Relaxed structures: P42/mnm CoGa3(001) on Fm-3m SrS(100)

1 cell of CoGa3(001) on 2 of SrS(100), with [010] along [001]; the film is strained by −2.2% and −2.2% in the plane and +2.7% along its normal. The learned potential PET-MAD placed the film on the substrate, for up to three pairs of terminations. DFT then relaxed up to 6 Å on each side of the interface, with the rest of the substrate held and the rest of the film rigid, and the same atoms of each slab alone.

The interface (8 Co, 24 Ga, 12 S and 12 Sr atoms), relaxed in r2SCAN+rVV10:
56
Lattice="4.2603 4.2603 0 -4.2603 4.2603 0 0 0 43.2" pbc="T T F"
S 0.004 0.003 7.305
S 0.004 4.264 7.305
Sr -2.126 2.133 7.351
Sr -2.126 6.393 7.351
S -2.127 2.134 10.309
S 2.133 2.134 10.309
Sr -4.255 4.264 10.293
Sr 0.005 4.264 10.293
S 0 0 13.315
Sr -2.13 2.13 13.315
Sr 2.13 2.13 13.315
S 0 4.26 13.315
Sr 0 0 16.328
S -2.13 2.13 16.328
S 2.13 2.13 16.328
Sr 0 4.26 16.328
Sr -2.123 2.15 19.333
Sr 2.109 2.15 19.333
S -0.007 4.296 19.348
S 4.253 4.265 19.31
Sr -0.014 0.028 22.265
S -2.073 2.173 22.304
S 2.046 2.173 22.305
Sr -0.014 4.325 22.362
Co -1.407 1.926 24.577
Co 1.37 1.926 24.578
Ga -2.197 4.04 24.749
Ga 2.161 4.039 24.749
Ga -0.018 3.309 26.002
Ga -0.019 0.632 26.07
Ga -1.327 6.196 26.279
Ga 1.289 6.196 26.278
Co -0.019 4.877 27.83
Co -0.02 7.539 27.84
Ga -2.144 4.067 27.883
Ga 2.106 4.07 27.883
Ga -1.338 6.208 29.423
Ga 1.296 6.207 29.425
Ga -0.019 0.639 29.535
Ga -0.018 3.256 29.53
Co 1.299 1.947 31.124
Co -1.337 1.95 31.12
Ga -2.143 4.081 31.119
Ga 2.11 4.079 31.121
Ga -0.017 0.624 32.694
Ga -0.018 3.271 32.693
Ga -1.361 6.207 32.837
Ga 1.31 6.208 32.828
Ga -2.143 4.055 34.448
Ga 2.115 4.09 34.431
Co -0.022 4.902 34.395
Co -0.019 7.511 34.391
Ga -0.022 0.748 35.898
Ga 0.002 3.13 35.883
Ga -1.528 6.21 35.871
Ga 1.467 6.198 35.912

The strained slab of P42/mnm CoGa3(001) alone (8 Co and 24 Ga atoms), relaxed in r2SCAN+rVV10:
32
Lattice="4.2603 4.2603 0 -4.2603 4.2603 0 0 0 25.6" pbc="T T F"
Ga -2.158 4.102 6.975
Ga 2.106 4.102 6.976
Co -1.238 1.973 7.42
Co 1.188 1.973 7.42
Ga -0.025 0.534 8.791
Ga -0.026 3.416 8.786
Ga -1.333 6.232 8.886
Ga 1.283 6.233 8.887
Ga -2.155 4.101 10.463
Ga 2.104 4.101 10.461
Co -0.025 4.925 10.565
Co -0.025 7.541 10.566
Ga -1.38 6.233 12.094
Ga 1.328 6.232 12.096
Ga -0.022 3.299 12.247
Ga -0.024 0.642 12.25
Co -1.342 1.974 13.819
Co 1.295 1.971 13.822
Ga -2.148 4.105 13.818
Ga 2.105 4.103 13.819
Ga -0.022 0.647 15.392
Ga -0.023 3.295 15.392
Ga -1.366 6.231 15.536
Ga 1.306 6.232 15.527
Ga -2.147 4.079 17.147
Ga 2.11 4.114 17.13
Co -0.027 4.926 17.094
Co -0.024 7.535 17.09
Ga -0.026 0.772 18.597
Ga -0.002 3.153 18.582
Ga -1.533 6.234 18.569
Ga 1.463 6.222 18.611

The interface (8 Co, 24 Ga, 12 S and 12 Sr atoms), relaxed in r2SCAN+rVV10:
56
Lattice="4.2603 4.2603 0 -4.2603 4.2603 0 0 0 43.2" pbc="T T F"
S 0.004 0.003 6.717
S 0.004 4.264 6.717
Sr -2.126 2.133 6.763
Sr -2.126 6.393 6.763
S -2.127 2.134 9.72
S 2.133 2.134 9.72
Sr -4.255 4.264 9.704
Sr 0.005 4.264 9.704
S 0 0 12.727
Sr -2.13 2.13 12.727
Sr 2.13 2.13 12.727
S 0 4.26 12.727
Sr 0 0 15.739
S -2.13 2.13 15.739
S 2.13 2.13 15.739
Sr 0 4.26 15.739
Sr -2.129 6.378 18.673
S -0.008 4.24 18.76
Sr 2.123 6.368 18.803
S 0.003 8.508 18.783
S -2.122 6.359 21.552
Sr -0.037 4.233 21.795
S 2.118 6.33 21.849
Sr -0.005 0.01 21.89
Ga -2.01 6.367 23.907
Ga 1.731 4.664 24.556
Ga -0.159 2.758 24.932
Ga 0.31 7.236 24.945
Co -0.534 5.077 25.3
Co -3.237 5.089 25.439
Ga -1.909 3.667 26.737
Ga -1.894 6.434 26.834
Ga -0.754 0.827 26.883
Ga 0.904 5.112 27.113
Ga 0.206 2.901 28.44
Ga 0.22 7.322 28.447
Co -1.943 2.169 28.617
Co 2.317 3.771 28.607
Ga -0.641 0.842 30.165
Ga 1.007 5.107 30.155
Ga -1.936 6.407 30.246
Ga -1.941 3.794 30.253
Co -3.257 5.106 31.809
Co -0.62 5.104 31.82
Ga 0.197 2.979 31.885
Ga 0.16 7.241 31.899
Ga -1.946 3.733 33.364
Ga -1.973 6.379 33.449
Ga -0.519 0.861 33.617
Ga 0.977 5.125 33.581
Co 2.333 3.814 34.98
Co -1.946 2.229 35.12
Ga 0.203 3.137 35.48
Ga -0.067 6.758 35.453
Ga -2.43 4.326 36.12
Ga -0.605 0.783 36.468

The strained slab of P42/mnm CoGa3(001) alone (8 Co and 24 Ga atoms), relaxed in r2SCAN+rVV10:
32
Lattice="4.2603 4.2603 0 -4.2603 4.2603 0 0 0 25.6" pbc="T T F"
Ga -2.034 6.374 6.572
Ga 1.539 4.585 6.914
Ga -0.244 2.702 7.525
Ga 0.318 7.227 7.534
Co -0.546 5.066 7.887
Co -3.245 5.073 8.053
Ga -1.921 3.681 9.368
Ga -1.916 6.465 9.407
Ga -0.695 0.799 9.549
Ga 0.928 5.073 9.669
Ga 0.2 2.906 11.079
Ga 0.196 7.239 11.075
Co -1.942 2.147 11.193
Co 2.316 3.754 11.203
Ga -0.64 0.815 12.762
Ga 1.008 5.081 12.752
Ga -1.936 6.38 12.843
Ga -1.941 3.767 12.85
Co -3.257 5.08 14.406
Co -0.62 5.077 14.418
Ga 0.198 2.953 14.482
Ga 0.16 7.215 14.496
Ga -1.945 3.707 15.961
Ga -1.972 6.352 16.046
Ga -0.518 0.834 16.214
Ga 0.977 5.098 16.178
Co 2.333 3.787 17.577
Co -1.945 2.202 17.718
Ga -0.067 6.731 18.05
Ga 0.203 3.11 18.077
Ga -2.429 4.3 18.718
Ga -0.604 0.756 19.065

The interface (8 Co, 24 Ga, 12 S and 12 Sr atoms), relaxed in r2SCAN+rVV10:
56
Lattice="4.2603 4.2603 0 -4.2603 4.2603 0 0 0 43.2" pbc="T T F"
S 0.004 0.003 6.793
Sr -2.126 2.133 6.839
S 0.004 4.264 6.793
Sr -2.126 6.393 6.839
S -2.127 2.134 9.796
S 2.133 2.134 9.796
Sr -4.255 4.264 9.78
Sr 0.005 4.264 9.78
S 0 0 12.803
Sr -2.13 2.13 12.803
Sr 2.13 2.13 12.803
S 0 4.26 12.803
Sr 0 0 15.815
S -2.13 2.13 15.815
S 2.13 2.13 15.815
Sr 0 4.26 15.815
Sr -2.135 2.142 18.815
S 0.009 4.266 18.81
S 4.247 4.272 18.815
Sr -2.129 6.39 18.817
S -2.148 2.192 21.721
Sr 0.007 0.018 21.815
Sr -0.015 4.259 21.792
S 2.128 2.13 22.004
Ga -1.932 6.002 24.441
Ga 3.186 4.648 24.72
Ga 0.592 4.851 24.771
Ga -2.535 3.655 24.987
Ga -0.196 2.497 25.981
Co 1.869 3.34 26.328
Co 1.92 6.04 26.427
Ga -0.244 6.823 26.373
Ga 0.532 4.631 27.85
Ga 3.288 4.733 27.841
Ga -2.412 6.002 28.031
Ga -2.324 3.357 28.108
Ga -0.211 2.572 29.627
Co -3.695 4.691 29.645
Co -1.03 4.697 29.631
Ga -0.257 6.833 29.572
Ga -2.365 3.385 31.218
Ga -2.364 5.996 31.221
Ga 0.585 4.7 31.312
Ga 3.197 4.691 31.304
Ga -0.234 2.558 32.944
Co 1.895 3.388 32.879
Co 1.896 6 32.879
Ga -0.236 6.821 32.948
Ga 0.575 4.693 34.522
Ga 3.215 4.692 34.518
Ga -2.362 3.272 34.64
Ga -2.366 6.126 34.65
Co -3.594 4.696 36.032
Co -1.138 4.695 36.035
Ga -0.239 2.564 36.46
Ga -0.232 6.823 36.457

The strained slab of P42/mnm CoGa3(001) alone (8 Co and 24 Ga atoms), relaxed in r2SCAN+rVV10:
32
Lattice="4.2603 4.2603 0 -4.2603 4.2603 0 0 0 25.6" pbc="T T F"
Ga 3.231 4.507 6.91
Ga 0.562 4.91 6.923
Ga -2.853 3.609 7.093
Ga -1.875 5.805 7.107
Ga -0.228 2.578 8.074
Co 1.849 3.367 8.514
Co 1.952 6.056 8.511
Ga -0.229 6.843 8.846
Ga 0.543 4.61 10.028
Ga 3.256 4.813 10.03
Ga -2.259 3.404 10.203
Ga -2.456 6.023 10.209
Ga -0.227 6.84 11.74
Ga -0.228 2.582 11.831
Co -3.687 4.709 11.794
Co -1.032 4.713 11.797
Ga -2.36 3.403 13.383
Ga -2.358 6.014 13.386
Ga 0.591 4.718 13.477
Ga 3.203 4.71 13.469
Co 1.9 3.406 15.043
Co 1.901 6.018 15.044
Ga -0.228 2.576 15.108
Ga -0.231 6.839 15.113
Ga 0.58 4.711 16.687
Ga 3.221 4.71 16.683
Ga -2.356 3.29 16.805
Ga -2.36 6.144 16.814
Co -3.588 4.714 18.196
Co -1.132 4.713 18.2
Ga -0.233 2.582 18.625
Ga -0.226 6.841 18.622
